Relaxed point defects in Er4Zr3O12 (P-1)

Each is one defect in a periodic cell, named by the atoms that it adds and removes. Nearby atoms may have rearranged, and its site needn't be the most stable one. Unless it was free, the lattice is the bulk crystal's, which may come from another functional.

Cr in place of one Er atom (CrEr15O48Zr12, charge +3), loosely relaxed in r2SCAN:
76
Lattice="7.3194 -6.2343 0.0047 7.2576 1.2885 -6.2786 10.5214 4.9459 6.2742" pbc="T T T"
Er 11.695 -3.254 -5.444
O 10.155 -1.559 -5.122
Zr 14.54 -1.372 -4.586
Zr 8.324 -1.665 -4.177
O 7.656 0.497 -4.022
Er 11.448 -0.13 -3.787
O 11.288 -4.28 -3.57
O 12.667 -1.954 -3.646
O 9.948 1.816 -3.426
O 15.613 -0.746 -2.838
O 9.546 -0.578 -2.754
Cr 8.495 1.271 -2.706
O 14.855 -3.588 -2.639
O 8.379 -2.989 -2.603
O 13.655 3.231 -2.589
Er 9.451 -4.912 -2.456
Er 14.706 1.32 -2.429
Zr 12.51 -3.397 -2.046
O 12.225 0.916 -1.96
O 5.625 0.821 -1.86
O 18.531 0.898 -1.921
Zr 11.591 2.93 -1.826
O 10.734 -3.407 -1.095
O 8.253 0.728 -1.063
O 15.994 2.807 -1.105
O 9.785 3.017 -1.006
O 13.194 -1.842 -0.876
Er 9.25 -1.705 -0.894
Er 15.472 -1.704 -0.852
Er 14.481 4.539 -0.823
O 18.384 4.348 -0.607
O 19.588 -1.879 -0.549
O 7.042 -1.83 -0.44
O 20.827 0.52 -0.405
O 1.964 0.505 -0.341
O 14.495 0.504 -0.344
Zr 12.548 -0.034 -0.023
Zr 18.85 0.014 0.022
Zr 6.138 0.067 -0.042
O 16.853 -0.483 0.339
O 10.497 -0.429 0.367
O 6.685 -4.306 0.532
O 4.277 -0.473 0.466
O 23.206 -0.514 0.483
O 11.905 1.877 0.601
O 5.644 1.914 0.671
Er 9.676 1.723 0.811
O 18.233 1.819 0.811
Er 10.682 -4.502 0.866
Er 15.946 1.703 0.856
O 15.375 -2.853 1.114
O 9.223 -2.822 1.075
O 14.388 3.374 1.144
O 12.759 -0.995 1.917
O 6.535 -0.739 1.907
O 19.067 -0.913 1.952
Zr 12.518 3.346 2.001
Zr 13.605 -2.931 2.141
Er 16.666 -1.35 2.395
Er 10.407 -1.38 2.459
Er 15.498 4.85 2.494
O 10.424 2.976 2.604
O 9.321 0.562 2.704
O 11.451 -3.369 2.764
O 15.653 0.636 2.763
O 16.766 3.079 2.754
O 14.804 -1.875 3.562
O 12.592 1.939 3.593
O 13.657 4.326 3.559
Er 13.71 0.065 3.817
Zr 10.519 1.587 4.18
O 17.572 -0.413 4.306
Zr 16.793 1.598 4.253
O 14.984 1.618 5.162
Er 13.361 3.229 5.444
Zr 17.824 -1.238 6.148

Cr in place of one Er atom (CrEr15O48Zr12, charge -3, atomic moments summing to 3.4 μB), loosely relaxed in r2SCAN:
76
Lattice="7.3194 -6.2343 0.0047 7.2576 1.2885 -6.2786 10.5214 4.9459 6.2742" pbc="T T T"
Zr 14.609 -4.809 -6.181
Er 11.67 -3.226 -5.445
O 10.125 -1.58 -5.161
O 7.502 0.146 -4.45
Zr 14.633 -1.83 -4.185
Zr 8.337 -1.677 -4.112
Er 11.41 -0.088 -3.8
O 11.307 -4.35 -3.581
O 12.538 -2.038 -3.628
O 10.394 1.898 -3.507
Cr 8.232 1.648 -3.37
O 9.557 -0.668 -2.731
O 15.792 -0.652 -2.715
O 13.632 3.201 -2.659
O 8.363 -3.049 -2.563
O 14.7 -3.037 -2.469
Er 14.69 1.277 -2.476
Er 9.483 -4.898 -2.445
Zr 12.546 -3.406 -2.019
Zr 11.5 2.858 -2.022
O 12.313 0.879 -1.916
O 18.536 0.915 -1.928
O 5.744 0.846 -1.848
O 10.731 -3.395 -1.102
O 15.978 2.826 -1.098
O 9.836 3.029 -0.953
O 6.847 -1.717 -0.88
Er 15.456 -1.743 -0.819
Er 9.097 -1.567 -0.841
Er 14.45 4.538 -0.827
O 13.167 -1.861 -0.696
O 19.564 -1.865 -0.659
O 2.009 0.498 -0.44
O 14.548 0.5 -0.369
O 20.797 0.512 -0.391
O 8.197 0.44 -0.098
Zr 6.263 0.001 0.031
Zr 12.582 -0.018 0.004
Zr 18.838 -0.024 -0.017
O 6.555 -4.086 0.281
O 4.252 -0.525 0.45
O 10.612 -0.476 0.381
O 16.872 -0.488 0.405
O 23.149 -0.425 0.42
O 18.245 1.835 0.731
O 5.583 1.894 0.741
O 11.973 1.857 0.698
Er 9.658 1.703 0.807
Er 10.638 -4.544 0.878
Er 15.99 1.696 0.878
O 9.152 -2.769 1.093
O 14.413 3.403 1.123
O 15.387 -2.836 1.15
O 19.12 -0.917 1.929
O 6.524 -1.006 1.954
O 12.836 -0.929 1.95
Zr 12.559 3.349 2.026
Zr 13.565 -2.922 2.09
Er 10.376 -1.334 2.435
Er 16.679 -1.34 2.463
Er 15.674 4.868 2.472
O 10.449 3.008 2.623
O 9.326 0.617 2.735
O 15.582 0.581 2.73
O 16.718 2.941 2.687
O 11.484 -3.189 2.75
O 13.737 4.298 3.539
O 14.799 -1.903 3.584
O 12.602 1.916 3.558
Er 13.706 0.056 3.829
Zr 10.532 1.643 4.209
O 17.582 -0.411 4.296
Zr 16.788 1.55 4.339
O 14.871 1.56 5.112
Er 13.373 3.264 5.443
O 11.129 3.159 5.468

Cr in place of one Er atom (CrEr15O48Zr12, charge -2, atomic moments summing to 2.8 μB), loosely relaxed in r2SCAN:
76
Lattice="7.3194 -6.2343 0.0047 7.2576 1.2885 -6.2786 10.5214 4.9459 6.2742" pbc="T T T"
Zr 14.645 -4.833 -6.134
Er 11.664 -3.233 -5.436
O 10.12 -1.567 -5.126
O 7.32 0.302 -4.284
Zr 14.621 -1.779 -4.196
Zr 8.247 -1.589 -4.229
Er 11.438 -0.083 -3.809
O 11.324 -4.347 -3.58
O 12.521 -2.014 -3.576
O 10.466 1.94 -3.508
Cr 8.549 1.428 -3.188
O 9.395 -0.414 -2.819
O 14.72 -3.212 -2.683
O 8.402 -2.943 -2.676
O 15.796 -0.689 -2.717
O 13.643 3.191 -2.676
Er 9.454 -4.862 -2.472
Er 14.705 1.272 -2.476
Zr 12.536 -3.419 -1.999
Zr 11.546 2.879 -2.009
O 12.318 0.883 -1.913
O 18.544 0.906 -1.939
O 5.71 0.826 -1.84
O 10.709 -3.353 -1.129
O 15.969 2.835 -1.096
O 9.837 2.968 -0.972
Er 15.49 -1.809 -0.853
Er 9.09 -1.532 -0.892
O 6.855 -1.761 -0.85
Er 14.457 4.547 -0.829
O 13.234 -1.885 -0.743
O 19.558 -1.862 -0.662
O 2.016 0.499 -0.481
O 14.551 0.491 -0.393
O 20.778 0.528 -0.383
O 8.194 0.437 -0.098
Zr 6.253 0.009 0.008
Zr 12.598 -0.027 -0.006
Zr 18.822 -0.027 -0.019
O 10.62 -0.488 0.334
O 16.857 -0.525 0.384
O 23.137 -0.434 0.393
O 6.583 -4.182 0.457
O 4.261 -0.526 0.464
O 11.976 1.825 0.745
O 18.194 1.843 0.688
O 5.57 1.904 0.704
Er 9.664 1.687 0.83
Er 10.613 -4.529 0.854
Er 15.944 1.68 0.856
O 15.406 -2.856 1.149
O 9.136 -2.74 1.052
O 14.382 3.398 1.124
O 12.837 -0.936 1.931
O 19.094 -0.917 1.924
O 6.531 -1.023 1.961
Zr 13.574 -2.926 2.076
Zr 12.542 3.343 2.057
Er 10.39 -1.338 2.411
Er 16.674 -1.343 2.466
Er 15.608 4.87 2.459
O 11.497 -3.18 2.747
O 15.578 0.58 2.721
O 16.688 2.943 2.651
O 10.449 3.011 2.703
O 9.352 0.601 2.755
O 13.7 4.317 3.542
O 14.789 -1.899 3.576
O 12.602 1.933 3.626
Er 13.704 0.053 3.832
O 17.605 -0.348 4.306
Zr 10.54 1.619 4.265
Zr 16.789 1.581 4.275
O 14.92 1.558 5.126
Er 13.396 3.267 5.449
O 11.165 3.088 5.678

Cr in place of one Er atom (CrEr15O48Zr12, charge +2, atomic moments summing to 0.9 μB), loosely relaxed in r2SCAN:
76
Lattice="7.3194 -6.2343 0.0047 7.2576 1.2885 -6.2786 10.5214 4.9459 6.2742" pbc="T T T"
Er 11.688 -3.246 -5.448
O 10.144 -1.548 -5.121
Zr 14.544 -1.39 -4.568
Zr 8.316 -1.611 -4.164
O 7.652 0.51 -4.054
Er 11.428 -0.104 -3.799
O 12.647 -1.934 -3.657
O 11.303 -4.281 -3.584
O 9.96 1.839 -3.482
O 15.63 -0.729 -2.832
O 9.55 -0.561 -2.73
Cr 8.524 1.295 -2.656
O 14.773 -3.526 -2.551
O 8.383 -2.978 -2.605
O 13.652 3.229 -2.599
Er 9.466 -4.898 -2.446
Er 14.709 1.317 -2.429
Zr 12.561 -3.399 -2.078
O 12.234 0.923 -1.964
O 18.53 0.908 -1.926
Zr 11.576 2.924 -1.87
O 5.569 0.79 -1.843
O 10.749 -3.409 -1.105
O 15.991 2.812 -1.105
O 8.192 0.705 -0.974
O 9.764 2.941 -1.049
O 13.17 -1.838 -0.861
Er 15.448 -1.772 -0.897
Er 9.256 -1.709 -0.89
Er 14.465 4.54 -0.827
O 19.557 -1.88 -0.578
O 18.391 4.351 -0.612
O 7.039 -1.864 -0.435
O 1.978 0.502 -0.352
O 20.819 0.517 -0.407
O 14.493 0.506 -0.344
Zr 6.192 0.072 -0.06
Zr 12.552 -0.029 -0.019
Zr 18.833 0.023 0.023
O 16.852 -0.507 0.319
O 10.506 -0.44 0.378
O 6.673 -4.312 0.544
O 4.296 -0.48 0.459
O 23.196 -0.52 0.462
O 11.896 1.872 0.615
O 5.666 1.902 0.69
Er 10.702 -4.514 0.848
Er 9.661 1.699 0.798
O 18.227 1.831 0.812
Er 15.949 1.7 0.856
O 15.384 -2.854 1.111
O 9.224 -2.83 1.079
O 14.383 3.374 1.139
O 12.774 -0.983 1.92
O 19.066 -0.908 1.949
O 6.558 -0.75 1.905
Zr 12.513 3.349 2.004
Zr 13.609 -2.928 2.13
Er 16.673 -1.35 2.394
Er 10.4 -1.38 2.457
Er 15.521 4.854 2.489
O 10.424 2.977 2.609
O 11.462 -3.348 2.749
O 9.321 0.568 2.705
O 15.66 0.629 2.761
O 16.759 3.067 2.759
O 13.658 4.328 3.546
O 14.808 -1.878 3.561
O 12.597 1.939 3.591
Er 13.718 0.067 3.819
Zr 10.521 1.597 4.185
O 17.58 -0.412 4.332
Zr 16.812 1.586 4.27
O 14.983 1.614 5.156
Er 13.377 3.248 5.447
Zr 17.842 -1.247 6.215

Cr in place of one Er atom (CrEr31O96Zr24, charge +1, atomic moments summing to 1.8 μB), relaxed in r2SCAN:
152
Lattice="1.966 2.5769 -12.5574 3.0726 -11.1803 -6.2693 -11.5662 1.2884 -6.2788" pbc="T T T"
O -3.662 -6.727 -22.345
O -6.34 -5.662 -21.5
Cr -5.189 -7.224 -21.391
O -1.519 -7.67 -20.793
Zr -2.241 -5.693 -20.831
O -4.11 -5.81 -20.013
Er -5.655 -4.147 -19.67
O -5.59 -7.921 -19.646
O -7.892 -4.252 -19.584
O -1.632 -4.244 -19.512
O -8.948 1.954 -19.316
O 0.731 -8.105 -19.199
O -6.575 -1.876 -19.196
Zr -1.239 -8.601 -18.833
Zr -8.539 -2.379 -18.824
O -4.234 -2.914 -18.463
O -1.878 -6.708 -18.192
Er -4.127 -6.912 -18.049
Er 2.156 -6.898 -17.974
Er -5.167 -0.676 -17.974
O -5.681 -5.238 -17.707
O 0.617 -5.207 -17.7
O -6.708 1.031 -17.673
O -8.264 -3.301 -16.898
O -1.977 -3.277 -16.887
Zr -7.509 -5.277 -16.753
Zr -1.231 -5.253 -16.787
Zr -8.572 1.053 -16.815
O -9.212 3.156 -16.675
Er -4.43 -3.725 -16.387
Er 1.875 -3.732 -16.365
Er -5.461 2.512 -16.374
O -4.477 -7.987 -16.153
O -3.329 -5.607 -16.209
O 1.751 -7.974 -16.132
O 3.01 -5.635 -16.116
O -5.484 -1.768 -16.106
O 0.819 -1.763 -16.085
O -4.376 0.644 -16.139
O -6.314 -4.269 -15.268
O -0.026 -4.272 -15.272
O -8.441 -0.368 -15.285
O -7.374 2.108 -15.286
O -7.432 -6.683 -15.212
O -1.17 -6.663 -15.246
O -2.199 -0.439 -15.205
Er -6.329 -8.556 -15.002
Er -0.095 -8.546 -14.992
Er -7.385 -2.3 -15.014
Er -1.086 -2.315 -14.994
Zr 2.995 -7.065 -14.569
Zr -3.261 -6.99 -14.645
Zr -4.293 -0.783 -14.595
Zr 1.997 -0.769 -14.566
O -2.511 -8.968 -14.484
O -3.54 -2.763 -14.492
O 2.756 -2.749 -14.485
O 3.419 -9.083 -14.412
O -5.075 -7.082 -13.662
O 1.172 -7.052 -13.666
O -6.143 -0.806 -13.686
O 0.154 -0.812 -13.663
Er -7.685 0.891 -13.47
Er -6.654 -5.356 -13.394
Er -0.381 -5.356 -13.398
Er -1.415 0.875 -13.39
O -8.914 -5.485 -13.309
O -2.644 -5.521 -13.284
O -9.909 0.722 -13.266
O -3.688 0.723 -13.259
O -6.513 -9.4 -12.926
O -0.246 -9.394 -12.913
O -7.56 -3.151 -12.941
O -1.292 -3.158 -12.924
Zr -3.265 -3.665 -12.559
Zr -8.475 -9.854 -12.516
Zr -2.209 -9.891 -12.542
Zr -9.523 -3.652 -12.543
O -5.228 -4.177 -12.161
O 1.052 -4.169 -12.177
O -6.342 2.14 -12.222
O 0.036 2.056 -12.138
O 3.448 -8.029 -11.854
O -3.923 -1.787 -11.892
O -2.839 -8.034 -11.819
O 2.398 -1.81 -11.838
Er -5.104 -8.191 -11.711
Er 1.179 -8.191 -11.696
Er -6.166 -1.959 -11.708
Er 0.138 -1.953 -11.712
O -7.712 -0.227 -11.45
O -6.669 -6.507 -11.432
O -0.392 -6.493 -11.422
O -1.471 -0.269 -11.434
O -9.223 -4.623 -10.625
O -2.987 -4.597 -10.605
O -10.257 1.671 -10.648
O -4.088 1.666 -10.642
Zr -8.471 -6.607 -10.457
Zr -2.205 -6.559 -10.48
Zr -9.523 -0.307 -10.477
Zr -3.31 -0.327 -10.513
Er -5.409 -5.02 -10.099
Er 0.876 -4.996 -10.103
Er -6.47 1.242 -10.133
Er -0.282 1.226 -10.083
O -4.337 -6.94 -9.862
O 1.962 -6.89 -9.882
O -5.387 -0.658 -9.886
O 0.925 -0.593 -9.923
O 0.856 -9.292 -9.827
O -6.495 -3.078 -9.833
O -0.194 -3.029 -9.836
O -7.314 -5.628 -8.975
O -0.999 -5.544 -8.981
O -3.201 -1.741 -8.965
O -8.326 0.673 -8.977
O -2.151 0.669 -9.013
O -2.123 -7.946 -8.925
O -9.46 -1.713 -8.883
Er -1.031 -9.834 -8.717
Er -8.372 -3.626 -8.707
Er -2.075 -3.601 -8.719
Zr 1.002 -2.022 -8.362
Zr 2.043 -8.294 -8.318
Zr -5.292 -2.064 -8.336
O 2.803 -10.299 -8.179
O -4.536 -4.046 -8.201
O 1.772 -3.976 -8.208
O 0.211 -8.348 -7.394
O -7.109 -2.12 -7.382
O -0.81 -2.097 -7.397
Er -1.331 -6.639 -7.109
Er -8.663 -0.417 -7.093
Er -2.411 -0.422 -7.126
O -4.665 -0.582 -6.984
O -2.266 -4.435 -6.646
Zr -4.242 -4.931 -6.261
Zr 0.951 1.294 -6.345
O 0.076 -5.444 -5.878
O -0.964 0.76 -5.899
O -7.263 0.809 -5.847
O 2.443 -9.275 -5.613
O -4.875 -3.091 -5.55
O 1.414 -3.092 -5.512
Er -0.839 -3.25 -5.409
O -2.412 -1.556 -5.146
O -4.986 0.368 -4.34
Zr -4.241 -1.61 -4.198
Er -1.163 -0.067 -3.822
O -0.052 -1.921 -3.533
O -3.042 -0.613 -2.704

Cr in place of one Er atom (CrEr31O96Zr24, charge -1, atomic moments summing to 3.4 μB), loosely relaxed in r2SCAN:
152
Lattice="1.966 2.5769 -12.5574 3.0726 -11.1803 -6.2693 -11.5662 1.2884 -6.2788" pbc="T T T"
O -3.462 -6.693 -22.366
O -6.448 -5.453 -21.443
Cr -4.856 -7.286 -21.028
Zr -2.242 -5.707 -20.875
O -1.494 -7.697 -20.77
O -4.049 -5.688 -19.905
Er -5.68 -4.124 -19.676
O -8.964 2.008 -19.598
O -7.939 -4.249 -19.51
O -1.618 -4.233 -19.518
O -5.559 -8.055 -19.254
O 0.724 -8.099 -19.208
O -6.589 -1.873 -19.202
Zr -8.552 -2.374 -18.82
Zr -2.286 -2.379 -18.828
O -4.249 -2.881 -18.446
O -1.861 -6.738 -18.129
Er -4.125 -6.905 -17.981
Er 2.164 -6.91 -17.986
Er -5.174 -0.673 -17.983
O -5.684 -5.213 -17.687
O 0.595 -5.209 -17.703
O -6.742 1.033 -17.704
O -9.43 2.857 -16.979
O -8.273 -3.28 -16.878
O -1.997 -3.291 -16.887
Zr -7.518 -5.265 -16.76
Zr -1.235 -5.267 -16.77
Zr -8.586 1.008 -16.754
Er -4.439 -3.719 -16.382
Er 1.859 -3.737 -16.377
Er -5.481 2.52 -16.396
O -3.335 -5.597 -16.153
O 2.952 -5.622 -16.151
O -4.385 0.637 -16.157
O -4.46 -7.998 -16.11
O 1.805 -7.998 -16.134
O -5.506 -1.765 -16.109
O 0.776 -1.779 -16.116
O -6.316 -4.268 -15.254
O -0.037 -4.276 -15.265
O -7.367 2.007 -15.28
O -7.427 -6.672 -15.216
O -1.162 -6.677 -15.225
O -8.48 -0.422 -15.199
O -2.208 -0.446 -15.23
Er -6.35 -8.564 -14.995
Er -0.041 -8.548 -14.997
Er -7.39 -2.312 -14.985
Er -1.103 -2.322 -14.995
Zr 3.049 -7.051 -14.594
Zr -3.258 -7.006 -14.608
Zr -4.304 -0.772 -14.611
Zr 1.978 -0.776 -14.618
O -2.508 -8.983 -14.483
O -3.548 -2.751 -14.487
O 2.733 -2.758 -14.487
O 3.505 -9.069 -14.413
O -5.083 -7.069 -13.664
O 1.183 -7.057 -13.667
O -6.129 -0.822 -13.67
O 0.146 -0.834 -13.676
Er -6.658 -5.375 -13.387
Er -0.368 -5.373 -13.395
Er -7.711 0.896 -13.411
Er -1.424 0.867 -13.404
O -8.911 -5.512 -13.293
O -2.63 -5.533 -13.25
O -3.68 0.705 -13.259
O -9.949 0.699 -13.239
O -6.522 -9.4 -12.921
O -0.247 -9.395 -12.927
O -7.564 -3.159 -12.917
O -1.296 -3.16 -12.928
Zr -4.307 2.574 -12.559
Zr -9.525 -3.68 -12.531
Zr -3.262 -3.665 -12.55
Zr 1.966 2.557 -12.533
O -5.229 -4.172 -12.171
O 1.041 -4.163 -12.166
O -6.287 2.085 -12.179
O -0.025 2.095 -12.215
O -3.896 -1.801 -11.85
O -2.846 -8.034 -11.839
O 3.438 -8.033 -11.821
O 2.379 -1.785 -11.844
Er -5.112 -8.201 -11.691
Er 1.185 -8.204 -11.708
Er -6.147 -1.957 -11.703
Er 0.13 -1.963 -11.698
O -6.666 -6.51 -11.416
O -0.392 -6.498 -11.426
O -7.709 -0.254 -11.439
O -1.444 -0.265 -11.44
O -9.241 -4.618 -10.609
O -2.973 -4.574 -10.614
O -10.29 1.648 -10.617
O -4.038 1.659 -10.622
Zr -2.218 -6.552 -10.491
Zr -9.542 -0.318 -10.505
Zr -3.27 -0.317 -10.493
Zr -8.481 -6.645 -10.417
Er -5.423 -5.016 -10.103
Er 0.863 -5.009 -10.098
Er -6.463 1.231 -10.114
Er -0.169 1.229 -10.12
O -4.303 -6.879 -9.869
O 1.956 -6.89 -9.881
O -5.368 -0.653 -9.878
O 0.885 -0.682 -9.861
O 0.832 -9.29 -9.833
O -6.485 -3.059 -9.834
O -0.213 -3.067 -9.828
O -7.283 -5.578 -8.966
O -1.021 -5.561 -8.986
O -9.454 -1.742 -8.964
O -8.337 0.667 -8.993
O -2.098 0.661 -9.006
O -2.129 -7.959 -8.943
O -3.194 -1.737 -8.95
Er -1.042 -9.845 -8.718
Er -8.368 -3.629 -8.721
Er -2.091 -3.609 -8.713
Zr 2.04 -8.303 -8.334
Zr -5.283 -2.065 -8.332
Zr 0.992 -2.065 -8.318
O 2.797 -10.269 -8.217
O -4.53 -4.044 -8.208
O 1.752 -4.042 -8.202
O 0.208 -8.349 -7.396
O -7.112 -2.123 -7.393
O -0.842 -2.116 -7.39
Er -1.345 -6.65 -7.112
Er -8.685 -0.427 -7.125
Er -2.4 -0.411 -7.12
O -4.66 -0.585 -6.981
O -2.278 -4.446 -6.646
Zr -5.288 1.284 -6.281
Zr 0.979 1.298 -6.321
O 0.067 -5.457 -5.884
O -7.257 0.781 -5.903
O -0.992 0.77 -5.869
O 2.453 -9.315 -5.58
O -4.881 -3.088 -5.571
O 1.403 -3.094 -5.574
Er -0.853 -3.255 -5.426
O -2.428 -1.562 -5.156
O -5.005 0.366 -4.347
Zr -4.252 -1.612 -4.22
Er -1.16 -0.064 -3.823
O -0.073 -1.955 -3.618
O -3.058 -0.62 -2.72

Cr in place of one Er atom (CrEr31O96Zr24, atomic moments summing to 2.7 μB), relaxed in r2SCAN:
152
Lattice="1.966 2.5769 -12.5574 3.0726 -11.1803 -6.2693 -11.5662 1.2884 -6.2788" pbc="T T T"
Zr -6.502 -7.302 -25.044
O -3.563 -6.686 -22.428
O -6.375 -5.582 -21.476
Cr -5.115 -7.205 -21.355
Zr -2.261 -5.709 -20.901
O -1.514 -7.674 -20.789
O -4.123 -5.899 -20.036
Er -5.669 -4.158 -19.685
O -7.904 -4.239 -19.564
O -1.673 -4.253 -19.542
O -5.61 -8.039 -19.358
O -8.966 1.983 -19.449
O 0.734 -8.102 -19.204
O -6.578 -1.873 -19.208
Zr -1.239 -8.599 -18.834
Zr -8.542 -2.365 -18.826
Zr -2.292 -2.371 -18.832
O -4.25 -2.912 -18.47
O -1.877 -6.731 -18.153
Er -4.151 -6.946 -18.032
Er 2.159 -6.901 -17.982
Er -5.173 -0.671 -17.982
O -5.682 -5.23 -17.711
O 0.596 -5.208 -17.706
O -6.727 1.05 -17.674
O -8.271 -3.283 -16.896
O -1.992 -3.288 -16.899
Zr -7.519 -5.266 -16.768
Zr -1.245 -5.268 -16.78
Zr -8.572 1.054 -16.772
O -9.243 3.075 -16.773
Er -4.438 -3.723 -16.392
Er 1.863 -3.736 -16.376
Er -5.466 2.53 -16.393
O -3.341 -5.602 -16.183
O -4.384 0.645 -16.154
O -4.475 -8.001 -16.133
O 1.774 -7.978 -16.133
O 2.989 -5.626 -16.126
O -5.499 -1.763 -16.116
O 0.796 -1.774 -16.103
O -6.321 -4.257 -15.273
O -0.037 -4.272 -15.277
O -7.435 -6.671 -15.228
O -1.172 -6.667 -15.233
O -8.449 -0.356 -15.237
O -2.203 -0.437 -15.224
O -7.356 2.136 -15.242
Er -6.352 -8.557 -15.006
Er -0.077 -8.543 -15.001
Er -7.388 -2.29 -15.003
Er -1.101 -2.317 -15.002
Zr 3.018 -7.062 -14.577
Zr -3.268 -6.992 -14.635
Zr -4.304 -0.771 -14.609
Zr 1.985 -0.768 -14.594
O -2.513 -8.972 -14.492
O -3.547 -2.752 -14.497
O 2.74 -2.748 -14.487
O 3.471 -9.072 -14.418
O -5.091 -7.055 -13.685
O 1.176 -7.049 -13.671
O -6.135 -0.804 -13.682
O 0.147 -0.819 -13.674
Er -6.659 -5.354 -13.404
Er -0.378 -5.355 -13.403
Er -7.725 0.939 -13.428
Er -1.42 0.877 -13.397
O -8.912 -5.502 -13.299
O -2.641 -5.524 -13.268
O -3.682 0.719 -13.266
O -9.961 0.7 -13.249
O -6.516 -9.395 -12.938
O -0.253 -9.389 -12.933
O -1.296 -3.153 -12.932
O -7.567 -3.148 -12.936
Zr 4.04 -9.88 -12.591
Zr -3.266 -3.658 -12.561
Zr -9.528 -3.667 -12.542
O -5.233 -4.166 -12.174
O 1.049 -4.155 -12.177
O -6.304 2.104 -12.192
O 0.022 2.063 -12.159
O 3.423 -8.012 -11.855
O -3.911 -1.788 -11.87
O -2.843 -8.029 -11.844
O 2.399 -1.785 -11.831
Er -5.104 -8.18 -11.732
Er 1.174 -8.199 -11.708
Er 0.136 -1.951 -11.711
Er -6.161 -1.948 -11.714
O -7.719 -0.232 -11.45
O -6.672 -6.497 -11.436
O -0.394 -6.485 -11.432
O -1.46 -0.266 -11.437
O -9.231 -4.622 -10.619
O -2.98 -4.574 -10.616
O -10.294 1.655 -10.624
O -4.054 1.665 -10.636
Zr -2.216 -6.547 -10.497
Zr -9.539 -0.313 -10.494
Zr -3.292 -0.32 -10.505
Zr -8.47 -6.626 -10.442
Er -5.42 -5.008 -10.112
Er 0.865 -4.996 -10.106
Er -6.471 1.235 -10.12
Er -0.243 1.231 -10.089
O -4.32 -6.894 -9.89
O 1.954 -6.882 -9.885
O -5.381 -0.653 -9.884
O 0.914 -0.617 -9.904
O 0.836 -9.283 -9.828
O -6.496 -3.063 -9.837
O -0.205 -3.037 -9.838
O -7.296 -5.609 -8.972
O -1.018 -5.551 -8.989
O -3.2 -1.734 -8.957
O -8.34 0.67 -8.989
O -2.121 0.668 -9.005
O -2.138 -7.952 -8.948
O -9.461 -1.725 -8.925
Er -1.042 -9.835 -8.72
Er -8.371 -3.626 -8.72
Er -2.087 -3.601 -8.718
Zr 2.037 -8.295 -8.331
Zr -5.29 -2.06 -8.336
Zr 0.993 -2.032 -8.345
O 2.797 -10.272 -8.186
O -4.536 -4.039 -8.212
O 1.763 -3.993 -8.212
O 0.203 -8.344 -7.395
O -7.117 -2.118 -7.39
O -0.831 -2.112 -7.397
Er -1.358 -6.649 -7.118
Er -8.677 -0.418 -7.115
Er -2.406 -0.41 -7.113
O -4.663 -0.584 -6.981
O -2.279 -4.456 -6.65
Zr -5.29 1.288 -6.286
O 0.068 -5.458 -5.891
O -7.258 0.791 -5.897
O -1.003 0.775 -5.865
O 2.445 -9.295 -5.585
O -4.887 -3.095 -5.565
O 1.403 -3.099 -5.542
Er -0.852 -3.256 -5.419
O -2.425 -1.566 -5.151
O -5.002 0.373 -4.348
Zr -4.252 -1.609 -4.215
Er -1.164 -0.059 -3.816
O -0.069 -1.939 -3.578
O -3.057 -0.61 -2.715

Cr in place of one Er atom (CrEr15O48Zr12, charge +3), loosely relaxed in HSE06:
76
Lattice="7.3194 -6.2343 0.0047 7.2576 1.2885 -6.2786 10.5214 4.9459 6.2742" pbc="T T T"
Er 11.702 -3.258 -5.447
O 10.154 -1.567 -5.134
Zr 14.546 -1.37 -4.586
Zr 8.338 -1.683 -4.166
O 7.655 0.472 -4.026
Er 11.439 -0.149 -3.778
O 11.291 -4.281 -3.567
O 12.673 -1.958 -3.649
O 9.912 1.797 -3.394
O 15.602 -0.748 -2.841
O 9.558 -0.628 -2.773
O 14.871 -3.615 -2.678
Cr 8.467 1.262 -2.734
O 8.37 -3.002 -2.598
O 13.652 3.237 -2.589
Er 9.448 -4.92 -2.457
Er 14.709 1.327 -2.436
Zr 12.491 -3.392 -2.047
O 12.215 0.929 -1.955
O 18.525 0.903 -1.916
O 5.613 0.836 -1.844
Zr 11.591 2.95 -1.823
O 10.736 -3.41 -1.094
O 8.269 0.734 -1.126
O 15.999 2.802 -1.107
O 9.82 3.068 -0.967
O 13.196 -1.846 -0.885
Er 9.25 -1.708 -0.903
Er 15.483 -1.68 -0.831
Er 14.485 4.545 -0.824
O 19.599 -1.861 -0.568
O 7.037 -1.815 -0.448
O 14.488 0.5 -0.352
O 20.822 0.524 -0.405
O 1.958 0.502 -0.342
Zr 12.544 -0.035 -0.03
Zr 18.856 0.016 0.024
Zr 6.103 0.056 -0.035
O 16.858 -0.464 0.356
O 10.496 -0.416 0.357
O 4.263 -0.47 0.485
O 23.212 -0.507 0.486
O 6.7 -4.316 0.558
O 11.927 1.867 0.622
O 5.643 1.898 0.689
Er 9.704 1.746 0.822
O 18.241 1.814 0.814
Er 10.674 -4.496 0.86
Er 15.95 1.701 0.853
O 9.219 -2.81 1.07
O 15.367 -2.846 1.12
O 14.387 3.385 1.15
O 12.752 -1.008 1.906
O 19.075 -0.926 1.948
O 6.54 -0.748 1.898
Zr 12.526 3.339 2.018
Zr 13.603 -2.934 2.141
Er 16.664 -1.35 2.402
Er 10.402 -1.376 2.453
Er 15.498 4.849 2.495
O 10.435 2.979 2.609
O 9.332 0.568 2.705
O 16.775 3.078 2.747
O 11.443 -3.378 2.758
O 15.656 0.64 2.766
O 14.794 -1.874 3.556
O 12.588 1.936 3.605
O 13.656 4.32 3.56
Er 13.714 0.063 3.821
Zr 10.518 1.588 4.179
Zr 16.788 1.609 4.241
O 17.566 -0.4 4.312
O 14.997 1.616 5.163
Er 13.353 3.225 5.449
O 11.121 3.072 5.656
Zr 17.821 -1.233 6.143
